Relaxed crystal structures

MnO (Pbca), relaxed in r2SCAN:
{"group": "Pbca", "cell": {"a": 6.739, "b": 5.635, "c": 5.661}, "sites": [["Mn", "8c", 0.8567, 0.0725, 0.8269], ["O", "8c", 0.1254, 0.9002, 0.8111]]}

KMnO2 (P-4m2), relaxed in r2SCAN:
{"group": "P-4m2", "cell": {"a": 6.367, "c": 14.239}, "sites": [["K", "1a", 0, 0, 0], ["K", "1d", 0, 0, 0.5], ["K", "2f", 0.5, 0.5, 0.2371], ["K", "2g", 0, 0.5, 0.1383], ["K", "2g", 0, 0.5, 0.6264], ["Mn", "1b", 0.5, 0.5, 0], ["Mn", "1c", 0.5, 0.5, 0.5], ["Mn", "2e", 0, 0, 0.249], ["Mn", "2g", 0, 0.5, 0.3806], ["Mn", "2g", 0, 0.5, 0.8725], ["O", "4j", 0.2451, 0, 0.184], ["O", "4j", 0.2675, 0, 0.6958], ["O", "4k", 0.2174, 0.5, 0.4633], ["O", "4k", 0.2704, 0.5, 0.9229]]}

MnO (P4/nmm), relaxed in r2SCAN:
{"group": "P4/nmm", "origin": 2, "cell": {"a": 3.857, "c": 3.166}, "sites": [["Mn", "2a", 0.75, 0.25, 0], ["O", "2c", 0.25, 0.25, 0.2371]]}

MnO (C2/m), relaxed in r2SCAN:
{"group": "C2/m", "cell": {"a": 6.031, "b": 3.667, "c": 4.475, "beta": 92.09}, "sites": [["Mn", "4i", 0.1705, 0, 0.254], ["O", "4i", 0.1701, 0, 0.752]]}

Na2MnO2 (Cccm), relaxed in r2SCAN:
{"group": "Cccm", "cell": {"a": 8.68, "b": 8.627, "c": 7.18}, "sites": [["Na", "4a", 0, 0, 0.25], ["Na", "4e", 0.25, 0.25, 0], ["Na", "8g", 0.3458, 0, 0.25], ["Mn", "8l", 0.1004, 0.7395, 0], ["O", "8h", 0, 0.2811, 0.25], ["O", "8l", 0.2176, 0.9376, 0]]}

MnO (P21/c), relaxed in r2SCAN:
{"group": "P2_1/c", "cell": {"a": 6.494, "b": 5.918, "c": 5.768, "beta": 116.17}, "sites": [["Mn", "4e", 0.1403, 0.1427, 0.2247], ["Mn", "4e", 0.3272, 0.6262, 0.2981], ["O", "4e", 0.1514, 0.8459, 0.4074], ["O", "4e", 0.3269, 0.3512, 0.5251]]}
